Relaxed structures: P4/mmm BaNb4O6(001) on P21/m MoTe2(001)

6 cells of BaNb4O6(001) on 5 of MoTe2(001), with [1-20] along [120]; the film is strained by +4.9% and +0.6% in the plane and −1.8% along its normal. The learned potential PET-MAD placed the film on the substrate, for up to three pairs of terminations. DFT then relaxed up to 6 Å on each side of the interface, with the rest of the substrate held and the rest of the film rigid, and the same atoms of each slab alone.

The interface (12 Ba, 20 Mo, 48 Nb, 72 O and 40 Te atoms), relaxed in r2SCAN+rVV10:
192
Lattice="-6.9945 6.3308 0 -10.4918 -6.3308 0 0 0 40.96" pbc="T T F"
Te -11.366 -2.703 6.614
Te -7.869 -2.703 6.614
Te -11.366 3.628 6.614
Te -7.869 3.628 6.614
Te -4.371 3.628 6.614
Te -16.612 0.441 7.186
Te -13.115 0.441 7.186
Te -9.618 0.441 7.186
Te -6.12 0.441 7.186
Te -2.623 0.441 7.186
Mo -13.113 -2.034 8.563
Mo -9.616 -2.034 8.563
Mo -6.119 -2.034 8.563
Mo -9.616 4.297 8.563
Mo -6.119 4.297 8.563
Mo -11.368 -4.321 8.766
Mo -7.871 -4.321 8.766
Mo -11.368 2.01 8.766
Mo -7.871 2.01 8.766
Mo -4.374 2.01 8.766
Te -14.87 -0.468 10.113
Te -11.373 -0.468 10.113
Te -7.876 -0.468 10.113
Te -4.378 -0.468 10.113
Te -0.881 -0.468 10.113
Te -13.115 -3.659 10.715
Te -9.617 -3.659 10.715
Te -6.12 -3.659 10.715
Te -9.617 2.672 10.715
Te -6.12 2.672 10.715
Te -16.642 0.015 13.713
Te -13.102 0.005 13.679
Te -9.593 -0.038 13.717
Te -2.655 -0.049 13.747
Te -6.106 -0.086 13.761
Te -4.377 3.191 14.237
Te -11.361 -3.133 14.29
Te -7.868 -3.133 14.339
Te -11.346 3.217 14.325
Te -7.872 3.2 14.264
Mo -14.858 -0.668 15.607
Mo -7.886 -0.671 15.712
Mo -11.379 -0.644 15.651
Mo -7.883 5.649 15.67
Mo -4.369 -0.684 15.752
Mo -13.064 1.635 15.841
Mo -9.579 1.622 15.845
Mo -6.126 1.647 15.809
Mo -2.64 1.666 15.822
Mo -9.62 -4.682 15.862
Te -13.123 -2.204 17.196
Te -6.107 4.11 17.188
Te -9.665 -2.169 17.291
Te -6.114 -2.241 17.32
Te -9.551 4.051 17.277
Te -11.387 -5.337 17.731
Te -14.817 0.913 17.73
Te -4.395 1.103 17.749
Te -11.335 1.005 17.782
Te -7.839 1.002 17.79
O -8.12 -1.67 20.413
Nb -10.17 -1.244 20.439
O -12.214 -0.628 20.435
O -6.946 2.613 20.438
Nb -8.984 3.26 20.442
O -11.039 3.657 20.413
O -10.751 -3.27 20.465
O -14.83 -2.173 20.48
Nb -6.085 -2.165 20.461
O -5.51 -0.077 20.458
Nb -14.264 -0.047 20.499
O -16.301 0.466 20.481
O -9.592 0.969 20.46
O -2.867 1.522 20.483
Nb -4.902 2.023 20.513
O -13.653 2.064 20.455
O -8.415 5.253 20.466
Nb -11.335 -5.33 20.567
Nb -8.143 -1.633 22.449
Nb -9.583 0.993 22.398
Nb -11.013 3.624 22.448
O -8.701 -3.752 22.53
Nb -10.729 -3.187 22.493
O -12.783 -2.696 22.544
Nb -14.826 -2.165 22.471
Nb -12.195 -0.592 22.452
O -3.465 -0.591 22.535
Nb -5.501 -0.047 22.466
Nb -16.245 0.455 22.494
O -7.544 0.468 22.504
O -11.619 1.52 22.501
Nb -2.907 1.538 22.498
Nb -13.661 2.025 22.456
Nb -6.981 2.579 22.455
O -6.38 4.685 22.545
Nb -8.431 5.17 22.499
Nb -11.328 -5.332 24.477
Nb -6.085 -2.172 24.465
Nb -10.158 -1.095 24.469
Nb -14.232 -0.061 24.475
Nb -4.93 2.052 24.475
Nb -9.007 3.08 24.471
O -10.747 -3.233 24.596
O -14.828 -2.172 24.598
O -8.12 -1.638 24.568
O -12.196 -0.58 24.579
O -5.508 -0.067 24.587
O -16.282 0.472 24.599
O -9.582 0.995 24.57
O -2.88 1.519 24.601
O -13.653 2.057 24.582
O -6.965 2.569 24.58
O -11.044 3.624 24.568
O -8.414 5.226 24.596
O -11.329 -5.335 26.506
Ba -8.707 -3.752 26.505
Ba -12.787 -2.697 26.505
O -6.083 -2.17 26.506
O -10.164 -1.114 26.506
Ba -3.461 -0.586 26.505
O -14.244 -0.059 26.506
Ba -7.541 0.469 26.505
Ba -11.621 1.524 26.505
O -4.918 2.051 26.506
O -8.998 3.106 26.506
Ba -6.375 4.689 26.505
O -10.745 -3.225 28.444
O -14.826 -2.17 28.444
O -8.125 -1.643 28.434
O -12.206 -0.588 28.434
O -5.5 -0.059 28.444
O -16.286 0.468 28.434
O -9.58 0.996 28.444
O -2.879 1.523 28.434
O -13.66 2.051 28.444
O -6.96 2.578 28.434
O -11.04 3.633 28.434
O -8.414 5.216 28.444
Nb -11.33 -5.334 28.552
Nb -6.084 -2.169 28.552
Nb -10.164 -1.114 28.552
Nb -14.245 -0.058 28.552
Nb -4.918 2.052 28.552
Nb -8.999 3.107 28.552
O -8.709 -3.754 30.548
Nb -10.748 -3.228 30.518
O -12.789 -2.699 30.548
Nb -14.828 -2.173 30.518
Nb -8.121 -1.64 30.52
Nb -12.201 -0.585 30.52
O -3.463 -0.589 30.548
Nb -5.502 -0.063 30.518
Nb -16.281 0.47 30.52
O -7.543 0.466 30.548
Nb -9.582 0.992 30.518
O -11.623 1.521 30.548
Nb -2.875 1.525 30.52
Nb -13.662 2.047 30.518
Nb -6.955 2.58 30.52
Nb -11.035 3.635 30.52
O -6.377 4.687 30.548
Nb -8.417 5.213 30.518
Nb -11.33 -5.334 32.525
Nb -6.084 -2.169 32.525
Nb -10.164 -1.114 32.525
Nb -14.244 -0.059 32.525
Nb -4.918 2.051 32.525
Nb -8.998 3.107 32.525
O -10.746 -3.227 32.634
O -14.826 -2.172 32.634
O -8.126 -1.644 32.636
O -12.206 -0.589 32.636
O -5.5 -0.061 32.634
O -16.286 0.467 32.636
O -9.581 0.994 32.634
O -2.88 1.522 32.636
O -13.661 2.049 32.634
O -6.96 2.577 32.636
O -11.04 3.632 32.636
O -8.415 5.214 32.634
Ba -8.709 -3.752 34.364
Ba -12.789 -2.697 34.364
Ba -3.463 -0.586 34.364
Ba -7.543 0.469 34.364
Ba -11.623 1.524 34.364
Ba -6.377 4.689 34.364
O -11.334 -5.335 34.52
O -6.088 -2.17 34.52
O -10.168 -1.114 34.52
O -14.248 -0.059 34.52
O -4.922 2.051 34.52
O -9.002 3.106 34.52

The strained slab of P4/mmm BaNb4O6(001) alone (12 Ba, 48 Nb and 72 O atoms), relaxed in r2SCAN+rVV10:
132
Lattice="-6.9945 6.3308 0 -10.4918 -6.3308 0 0 0 28" pbc="T T F"
O -10.755 -3.234 6.977
O -14.834 -2.18 6.977
O -8.13 -1.639 6.955
O -12.21 -0.585 6.955
O -5.508 -0.068 6.977
O -16.29 0.47 6.955
O -9.589 0.986 6.977
O -2.884 1.525 6.956
O -13.668 2.039 6.977
O -6.964 2.58 6.956
O -11.044 3.636 6.955
O -8.423 5.206 6.977
Nb -11.328 -5.308 7.081
Nb -6.081 -2.139 7.081
Nb -10.161 -1.085 7.083
Nb -14.242 -0.033 7.083
Nb -4.916 2.08 7.083
Nb -8.995 3.132 7.083
Nb -10.757 -3.234 8.993
Nb -14.838 -2.179 8.993
Nb -8.123 -1.632 8.995
Nb -12.206 -0.578 8.995
Nb -5.511 -0.07 8.994
Nb -16.287 0.478 8.995
Nb -9.592 0.987 8.994
Nb -2.877 1.533 8.995
Nb -13.671 2.043 8.992
Nb -6.96 2.588 8.995
Nb -11.042 3.643 8.994
Nb -8.426 5.209 8.994
O -8.713 -3.748 9.055
O -12.793 -2.692 9.054
O -3.467 -0.582 9.056
O -7.547 0.473 9.054
O -11.628 1.528 9.054
O -6.382 4.694 9.055
Nb -11.333 -5.325 11.008
Nb -6.088 -2.16 11.008
Nb -10.168 -1.104 11.008
Nb -14.248 -0.049 11.008
Nb -4.921 2.062 11.008
Nb -9.002 3.116 11.008
O -10.751 -3.217 11.12
O -14.831 -2.162 11.12
O -8.13 -1.639 11.111
O -12.21 -0.584 11.112
O -5.505 -0.052 11.12
O -16.291 0.471 11.111
O -9.585 1.004 11.12
O -2.884 1.527 11.112
O -13.665 2.058 11.12
O -6.965 2.581 11.112
O -11.045 3.636 11.111
O -8.419 5.223 11.12
O -11.335 -5.323 13.033
Ba -8.712 -3.74 13.032
Ba -12.793 -2.684 13.032
O -6.089 -2.157 13.033
O -10.169 -1.102 13.033
Ba -3.466 -0.574 13.032
O -14.249 -0.047 13.033
Ba -7.547 0.481 13.032
Ba -11.627 1.536 13.032
O -4.923 2.063 13.033
O -9.003 3.118 13.033
Ba -6.381 4.701 13.032
O -10.751 -3.212 14.971
O -14.831 -2.157 14.971
O -8.131 -1.631 14.96
O -12.211 -0.575 14.96
O -5.505 -0.047 14.971
O -16.291 0.48 14.96
O -9.585 1.008 14.971
O -2.885 1.535 14.96
O -13.665 2.063 14.971
O -6.965 2.59 14.96
O -11.045 3.645 14.96
O -8.419 5.229 14.971
Nb -11.336 -5.322 15.079
Nb -6.09 -2.156 15.079
Nb -10.17 -1.101 15.079
Nb -14.25 -0.046 15.079
Nb -4.924 2.064 15.079
Nb -9.004 3.119 15.079
Nb -10.754 -3.216 17.045
Nb -14.834 -2.161 17.045
Nb -8.126 -1.628 17.047
Nb -12.206 -0.573 17.047
Nb -5.508 -0.051 17.045
Nb -16.287 0.482 17.047
Nb -9.588 1.005 17.045
Nb -2.88 1.537 17.047
Nb -13.668 2.06 17.045
Nb -6.961 2.592 17.047
Nb -11.041 3.648 17.047
Nb -8.422 5.225 17.045
O -8.714 -3.742 17.075
O -12.795 -2.687 17.075
O -3.469 -0.577 17.075
O -7.549 0.479 17.075
O -11.629 1.534 17.075
O -6.383 4.699 17.075
Nb -11.335 -5.322 19.052
Nb -6.089 -2.157 19.052
Nb -10.169 -1.102 19.052
Nb -14.249 -0.046 19.052
Nb -4.923 2.064 19.052
Nb -9.004 3.119 19.052
O -10.752 -3.214 19.161
O -14.832 -2.159 19.161
O -8.131 -1.631 19.163
O -12.211 -0.576 19.163
O -5.506 -0.049 19.161
O -16.291 0.479 19.163
O -9.586 1.006 19.161
O -2.885 1.534 19.163
O -13.666 2.061 19.161
O -6.965 2.589 19.163
O -11.046 3.644 19.163
O -8.42 5.227 19.161
Ba -8.714 -3.74 20.891
Ba -12.794 -2.684 20.891
Ba -3.468 -0.574 20.891
Ba -7.548 0.481 20.891
Ba -11.629 1.536 20.891
Ba -6.383 4.701 20.891
O -11.339 -5.322 21.047
O -6.093 -2.157 21.047
O -10.173 -1.102 21.047
O -14.253 -0.047 21.047
O -4.927 2.063 21.047
O -9.007 3.119 21.047

The interface (12 Ba, 20 Mo, 48 Nb, 72 O and 40 Te atoms), relaxed in r2SCAN+rVV10:
192
Lattice="-6.9945 6.3308 0 -10.4918 -6.3308 0 0 0 40.96" pbc="T T F"
Te -13.11 -1.289 6.6
Te -9.613 -1.289 6.6
Te -6.115 -1.29 6.6
Te -2.618 -1.29 6.6
Te -6.115 5.041 6.6
Te -11.364 -4.434 7.17
Te -7.867 -4.434 7.17
Te -11.364 1.897 7.17
Te -7.867 1.897 7.17
Te -4.369 1.897 7.17
Mo -14.86 -1.955 8.55
Mo -11.363 -1.955 8.55
Mo -7.865 -1.955 8.55
Mo -4.368 -1.955 8.55
Mo -7.865 4.376 8.55
Mo -16.613 0.332 8.75
Mo -13.115 0.332 8.75
Mo -9.618 0.332 8.75
Mo -6.121 0.332 8.75
Mo -2.623 0.332 8.75
Te -13.113 -3.527 10.099
Te -9.616 -3.527 10.099
Te -6.119 -3.527 10.099
Te -9.616 2.803 10.099
Te -6.119 2.803 10.099
Te -14.863 -0.332 10.699
Te -11.366 -0.332 10.699
Te -7.869 -0.332 10.699
Te -4.372 -0.332 10.699
Te -0.874 -0.332 10.699
Te -11.326 -3.104 13.683
Te -7.829 -3.033 13.717
Te -4.376 3.238 13.652
Te -11.371 3.336 13.735
Te -7.886 3.283 13.688
Te -13.098 0.08 14.215
Te -9.604 0.073 14.24
Te -16.608 0.069 14.269
Te -6.133 0.051 14.305
Te -2.615 0.072 14.32
Mo -13.107 -2.401 15.574
Mo -9.595 -2.384 15.636
Mo -6.1 3.906 15.62
Mo -6.118 -2.382 15.722
Mo -9.592 3.934 15.682
Mo -11.355 -4.717 15.843
Mo -14.835 1.597 15.799
Mo -11.345 1.617 15.789
Mo -7.902 1.642 15.825
Mo -4.412 1.628 15.822
Te -14.845 -0.869 17.164
Te -11.37 -0.85 17.159
Te -7.926 -0.791 17.249
Te -4.368 -0.83 17.295
Te -7.809 5.432 17.264
Te -9.585 -4.052 17.705
Te -13.081 2.163 17.724
Te -2.659 2.355 17.705
Te -9.637 2.27 17.768
Te -6.144 2.265 17.759
O -10.211 -6.128 20.433
O -9.058 -1.993 20.438
O -2.345 -1.407 20.377
O -13.135 -0.908 20.449
Nb -4.385 -0.898 20.431
O -6.421 -0.403 20.39
Nb -8.472 0.039 20.423
O -10.53 0.643 20.414
O -3.816 1.192 20.422
O -7.903 2.188 20.43
O -11.953 3.333 20.432
O -5.259 3.891 20.4
Nb -7.283 4.554 20.396
Nb -9.623 -4.041 20.538
O -11.657 -3.534 20.453
Nb -13.69 -3.012 20.471
Nb -12.564 1.242 20.484
O -14.603 1.734 20.454
Nb -13.137 -0.906 22.444
Nb -6.446 -0.365 22.424
Nb -10.491 0.682 22.429
Nb -3.807 1.229 22.423
Nb -7.888 2.252 22.368
Nb -11.965 3.301 22.437
Nb -5.279 3.855 22.418
Nb -9.316 4.894 22.413
Nb -11.71 -3.519 22.466
O -7.006 -2.479 22.51
Nb -9.038 -1.916 22.468
O -11.089 -1.423 22.515
O -15.177 -0.372 22.511
Nb -17.231 0.111 22.468
O -1.77 0.682 22.502
Nb -14.556 1.73 22.469
O -5.847 1.741 22.468
O -9.921 2.793 22.473
Nb -9.633 -4.06 24.447
Nb -13.727 -3.009 24.444
Nb -4.384 -0.895 24.434
Nb -8.46 0.178 24.441
Nb -12.536 1.211 24.446
Nb -7.309 4.353 24.439
O -6.422 -0.364 24.542
O -7.882 2.272 24.54
O -5.269 3.841 24.546
O -9.346 4.899 24.534
O -10.216 -6.163 24.564
O -11.677 -3.542 24.569
O -9.05 -1.961 24.569
O -13.13 -0.895 24.568
O -10.499 0.692 24.553
O -3.81 1.206 24.551
O -14.586 1.743 24.571
O -11.957 3.33 24.558
O -9.632 -4.061 26.476
O -13.712 -3.006 26.476
Ba -7.01 -2.478 26.474
Ba -11.09 -1.423 26.474
O -4.386 -0.895 26.476
Ba -15.17 -0.368 26.474
O -8.466 0.16 26.476
Ba -1.764 0.688 26.474
O -12.546 1.215 26.476
Ba -5.844 1.743 26.474
Ba -9.924 2.798 26.474
O -7.3 4.38 26.476
O -11.674 -3.534 28.403
O -9.048 -1.951 28.414
O -13.128 -0.896 28.414
O -6.428 -0.369 28.403
O -17.209 0.159 28.414
O -10.508 0.686 28.403
O -3.802 1.215 28.414
O -14.589 1.742 28.403
O -7.882 2.27 28.414
O -11.963 3.325 28.414
O -5.263 3.852 28.403
O -9.343 4.907 28.403
Nb -9.633 -4.06 28.522
Nb -13.713 -3.005 28.522
Nb -4.387 -0.895 28.522
Nb -8.467 0.16 28.522
Nb -12.547 1.216 28.522
Nb -7.301 4.381 28.522
Nb -11.67 -3.532 30.49
O -7.012 -2.48 30.518
Nb -9.051 -1.954 30.488
O -11.092 -1.425 30.518
Nb -13.131 -0.899 30.488
O -15.172 -0.37 30.518
Nb -6.424 -0.366 30.49
Nb -17.211 0.156 30.488
Nb -10.504 0.689 30.49
O -1.766 0.685 30.518
Nb -3.805 1.211 30.488
Nb -14.584 1.744 30.49
O -5.846 1.74 30.518
Nb -7.885 2.266 30.488
O -9.926 2.795 30.518
Nb -11.965 3.321 30.488
Nb -5.258 3.854 30.49
Nb -9.338 4.909 30.49
Nb -9.633 -4.06 32.494
Nb -13.713 -3.005 32.494
Nb -4.387 -0.895 32.494
Nb -8.467 0.16 32.494
Nb -12.547 1.215 32.494
Nb -7.301 4.381 32.494
O -11.675 -3.535 32.606
O -9.049 -1.953 32.604
O -13.129 -0.898 32.604
O -6.429 -0.37 32.606
O -17.209 0.158 32.604
O -10.509 0.685 32.606
O -3.803 1.213 32.604
O -14.589 1.741 32.606
O -7.883 2.268 32.604
O -11.964 3.323 32.604
O -5.263 3.851 32.606
O -9.343 4.906 32.606
Ba -7.012 -2.478 34.333
Ba -11.092 -1.423 34.333
Ba -15.172 -0.367 34.333
Ba -1.766 0.688 34.333
Ba -5.846 1.743 34.333
Ba -9.926 2.798 34.333
O -9.636 -4.061 34.489
O -13.717 -3.006 34.489
O -4.39 -0.895 34.489
O -8.471 0.16 34.489
O -12.551 1.215 34.489
O -7.305 4.38 34.489

The interface (12 Ba, 20 Mo, 48 Nb, 72 O and 40 Te atoms), relaxed in r2SCAN+rVV10:
192
Lattice="-6.9945 6.3308 0 -10.4918 -6.3308 0 0 0 43.2" pbc="T T F"
Te -13.11 -1.289 7.583
Te -9.613 -1.289 7.583
Te -6.115 -1.29 7.583
Te -2.618 -1.29 7.583
Te -6.115 5.041 7.583
Te -11.364 -4.434 8.153
Te -7.867 -4.434 8.153
Te -11.364 1.897 8.153
Te -7.867 1.897 8.153
Te -4.369 1.897 8.153
Mo -14.86 -1.955 9.534
Mo -11.363 -1.955 9.534
Mo -7.865 -1.955 9.534
Mo -4.368 -1.955 9.534
Mo -7.865 4.376 9.534
Mo -16.613 0.332 9.733
Mo -13.115 0.332 9.733
Mo -9.618 0.332 9.733
Mo -6.121 0.332 9.733
Mo -2.623 0.332 9.733
Te -13.113 -3.527 11.083
Te -9.616 -3.527 11.083
Te -6.119 -3.527 11.083
Te -9.616 2.803 11.083
Te -6.119 2.803 11.083
Te -14.863 -0.332 11.683
Te -11.366 -0.332 11.683
Te -7.869 -0.332 11.683
Te -4.372 -0.332 11.683
Te -0.874 -0.332 11.683
Te -11.343 -3.029 14.716
Te -11.376 3.34 14.736
Te -7.878 3.29 14.746
Te -4.309 3.293 14.71
Te -7.847 -2.973 14.767
Te -16.593 0.093 15.289
Te -13.084 0.119 15.278
Te -9.647 0.106 15.275
Te -2.585 0.103 15.253
Te -6.109 0.187 15.388
Mo -6.063 3.942 16.646
Mo -9.646 -2.368 16.696
Mo -13.059 -2.346 16.679
Mo -6.076 -2.329 16.721
Mo -9.65 3.98 16.692
Mo -11.339 -4.674 16.849
Mo -7.84 -4.673 16.841
Mo -4.17 1.668 16.843
Mo -11.381 1.678 16.868
Mo -8.054 1.659 16.863
Te -14.839 -0.808 18.225
Te -7.839 5.505 18.214
Te -11.353 -0.791 18.267
Te -7.894 -0.801 18.259
Te -4.323 -0.78 18.292
Te -6.092 2.262 18.686
Te -9.588 -4.062 18.785
Te -13.027 -3.964 18.82
Te -13.139 2.3 18.793
Te -9.682 2.371 18.836
Ba -8.87 -2.047 21.739
Ba -13.024 -1.136 21.678
Ba -16.998 -0.057 21.727
O -11.451 -3.689 21.828
O -10.255 0.467 21.838
Ba -3.715 0.908 21.801
O -14.509 1.4 21.824
Ba -11.688 3.237 21.848
O -5.035 3.719 21.835
O -6.237 -0.566 21.852
Ba -7.74 2.031 21.866
O -9.243 4.706 21.85
O -9.46 -4.261 23.707
Nb -11.491 -3.725 23.729
O -13.531 -3.213 23.7
O -6.845 -2.695 23.686
O -10.92 -1.618 23.697
O -4.215 -1.092 23.723
O -14.998 -0.583 23.716
O -8.294 -0.049 23.716
O -1.585 0.49 23.691
O -12.375 1.019 23.688
Nb -14.421 1.532 23.727
O -5.671 1.541 23.702
O -9.748 2.597 23.714
O -7.124 4.178 23.696
Nb -6.263 -0.577 23.789
Nb -10.352 0.469 23.758
Nb -5.071 3.664 23.755
Nb -9.149 4.728 23.778
Nb -9.454 -4.26 25.805
Nb -13.54 -3.202 25.806
Nb -6.838 -2.682 25.805
O -8.877 -2.154 25.793
Nb -10.915 -1.62 25.805
O -12.955 -1.096 25.794
Nb -4.208 -1.096 25.812
Nb -14.995 -0.565 25.805
O -17.036 -0.04 25.793
Nb -8.297 -0.038 25.81
Nb -1.59 0.484 25.806
Nb -12.375 1.014 25.805
O -3.628 1.016 25.793
Nb -5.668 1.543 25.806
O -7.709 2.07 25.791
Nb -9.752 2.594 25.805
O -11.793 3.121 25.79
Nb -7.124 4.183 25.809
Nb -11.497 -3.733 27.779
Nb -6.252 -0.567 27.779
Nb -10.332 0.488 27.779
Nb -14.412 1.543 27.779
Nb -5.086 3.653 27.779
Nb -9.166 4.708 27.779
O -9.457 -4.262 27.898
O -13.537 -3.207 27.898
O -6.837 -2.677 27.885
O -10.917 -1.622 27.885
O -4.211 -1.097 27.898
O -14.998 -0.567 27.885
O -8.291 -0.041 27.898
O -1.591 0.488 27.885
O -12.371 1.014 27.898
O -5.671 1.544 27.885
O -9.752 2.599 27.885
O -7.126 4.179 27.898
O -11.498 -3.733 29.827
Ba -8.875 -2.15 29.825
Ba -12.956 -1.095 29.825
O -6.252 -0.568 29.827
Ba -17.036 -0.04 29.825
O -10.332 0.487 29.827
Ba -3.629 1.015 29.825
O -14.412 1.543 29.827
Ba -7.71 2.071 29.825
Ba -11.79 3.126 29.825
O -5.086 3.653 29.827
O -9.166 4.708 29.827
O -9.46 -4.264 31.737
O -13.541 -3.209 31.737
O -6.836 -2.68 31.735
O -10.916 -1.625 31.735
O -4.215 -1.099 31.737
O -14.996 -0.57 31.735
O -8.295 -0.044 31.737
O -1.59 0.485 31.735
O -12.375 1.011 31.737
O -5.67 1.54 31.735
O -9.751 2.595 31.735
O -7.129 4.177 31.737
Nb -11.497 -3.731 31.847
Nb -6.251 -0.565 31.847
Nb -10.331 0.49 31.847
Nb -14.411 1.545 31.847
Nb -5.085 3.655 31.847
Nb -9.165 4.71 31.847
O -8.876 -2.152 33.781
O -12.956 -1.097 33.781
O -17.036 -0.042 33.781
O -3.63 1.013 33.781
O -7.71 2.068 33.781
O -11.79 3.123 33.781
Nb -9.46 -4.261 33.858
Nb -13.54 -3.206 33.858
Nb -6.836 -2.687 33.863
Nb -10.916 -1.632 33.863
Nb -4.214 -1.096 33.858
Nb -14.996 -0.577 33.863
Nb -8.294 -0.041 33.858
Nb -1.59 0.478 33.863
Nb -12.374 1.015 33.858
Nb -5.67 1.534 33.863
Nb -9.75 2.589 33.863
Nb -7.128 4.18 33.858
Nb -11.49 -3.722 35.763
Nb -6.244 -0.557 35.763
Nb -10.324 0.498 35.763
Nb -14.405 1.553 35.763
Nb -5.078 3.664 35.763
Nb -9.159 4.719 35.763
O -9.462 -4.266 35.905
O -13.542 -3.211 35.905
O -6.84 -2.688 35.882
O -10.92 -1.632 35.882
O -4.216 -1.101 35.905
O -15 -0.577 35.882
O -8.296 -0.046 35.905
O -1.594 0.478 35.882
O -12.377 1.009 35.905
O -5.674 1.533 35.882
O -9.754 2.588 35.882
O -7.131 4.175 35.905

The strained slab of P4/mmm BaNb4O6(001) alone (12 Ba, 48 Nb and 72 O atoms), relaxed in r2SCAN+rVV10:
132
Lattice="-6.9945 6.3308 0 -10.4918 -6.3308 0 0 0 28" pbc="T T F"
O -11.485 -3.682 6.935
O -6.236 -0.518 6.935
O -10.287 0.553 6.932
O -14.377 1.596 6.932
O -5.043 3.723 6.932
O -9.131 4.762 6.932
Ba -8.817 -2.033 7.12
Ba -12.917 -0.994 7.122
Ba -16.982 0.053 7.121
Ba -3.569 1.13 7.12
Ba -7.67 2.173 7.122
Ba -11.738 3.222 7.121
O -9.417 -4.174 8.838
O -13.496 -3.119 8.842
O -6.794 -2.598 8.837
O -10.874 -1.544 8.834
O -4.171 -1.009 8.838
O -14.955 -0.486 8.839
O -8.25 0.046 8.842
O -1.548 0.567 8.837
O -12.33 1.101 8.839
O -5.628 1.622 8.834
O -9.709 2.679 8.839
O -7.084 4.266 8.84
Nb -11.456 -3.65 8.927
Nb -6.21 -0.484 8.927
Nb -10.29 0.57 8.929
Nb -14.372 1.628 8.927
Nb -5.045 3.736 8.929
Nb -9.126 4.794 8.927
O -8.834 -2.066 10.931
O -12.913 -1.01 10.93
O -16.994 0.044 10.931
O -3.588 1.1 10.931
O -7.667 2.155 10.931
O -11.748 3.209 10.931
Nb -9.413 -4.178 10.953
Nb -13.501 -3.121 10.954
Nb -6.796 -2.601 10.955
Nb -10.872 -1.533 10.955
Nb -4.167 -1.013 10.953
Nb -14.955 -0.486 10.955
Nb -8.255 0.044 10.954
Nb -1.55 0.564 10.955
Nb -12.33 1.098 10.952
Nb -5.626 1.633 10.955
Nb -9.709 2.679 10.955
Nb -7.085 4.264 10.953
Nb -11.456 -3.648 12.925
Nb -6.21 -0.483 12.925
Nb -10.29 0.572 12.925
Nb -14.37 1.627 12.925
Nb -5.044 3.737 12.925
Nb -9.124 4.793 12.925
O -9.415 -4.178 13.043
O -13.495 -3.123 13.043
O -6.795 -2.593 13.03
O -10.876 -1.538 13.03
O -4.17 -1.012 13.043
O -14.956 -0.482 13.03
O -8.25 0.043 13.043
O -1.55 0.573 13.03
O -12.33 1.098 13.043
O -5.63 1.628 13.03
O -9.71 2.683 13.03
O -7.084 4.263 13.043
O -11.456 -3.649 14.972
Ba -8.834 -2.066 14.97
Ba -12.914 -1.011 14.97
O -6.21 -0.483 14.972
Ba -16.994 0.045 14.97
O -10.29 0.572 14.972
Ba -3.588 1.1 14.97
O -14.37 1.627 14.972
Ba -7.668 2.155 14.97
Ba -11.748 3.21 14.97
O -5.044 3.737 14.972
O -9.124 4.792 14.972
O -9.419 -4.18 16.883
O -13.499 -3.125 16.883
O -6.795 -2.596 16.881
O -10.875 -1.541 16.881
O -4.173 -1.015 16.883
O -14.955 -0.486 16.881
O -8.253 0.041 16.883
O -1.549 0.569 16.881
O -12.333 1.096 16.883
O -5.629 1.624 16.881
O -9.709 2.679 16.881
O -7.087 4.261 16.883
Nb -11.455 -3.646 16.992
Nb -6.21 -0.481 16.992
Nb -10.29 0.574 16.992
Nb -14.37 1.629 16.992
Nb -5.044 3.74 16.992
Nb -9.124 4.795 16.992
O -8.834 -2.068 18.926
O -12.914 -1.013 18.926
O -16.995 0.042 18.926
O -3.588 1.098 18.926
O -7.669 2.153 18.926
O -11.749 3.208 18.926
Nb -9.418 -4.177 19.003
Nb -13.498 -3.122 19.003
Nb -6.794 -2.603 19.008
Nb -10.874 -1.548 19.008
Nb -4.172 -1.011 19.003
Nb -14.954 -0.492 19.008
Nb -8.252 0.044 19.003
Nb -1.548 0.563 19.008
Nb -12.332 1.099 19.003
Nb -5.628 1.618 19.008
Nb -9.709 2.673 19.008
Nb -7.086 4.264 19.003
Nb -11.448 -3.638 20.908
Nb -6.202 -0.473 20.908
Nb -10.283 0.583 20.908
Nb -14.363 1.638 20.908
Nb -5.037 3.748 20.908
Nb -9.117 4.803 20.908
O -6.798 -2.603 21.027
O -10.878 -1.548 21.027
O -14.958 -0.493 21.027
O -1.552 0.562 21.027
O -5.632 1.617 21.027
O -9.712 2.672 21.027
O -9.421 -4.182 21.05
O -13.501 -3.127 21.05
O -4.175 -1.017 21.05
O -8.255 0.038 21.05
O -12.335 1.093 21.05
O -7.089 4.259 21.05
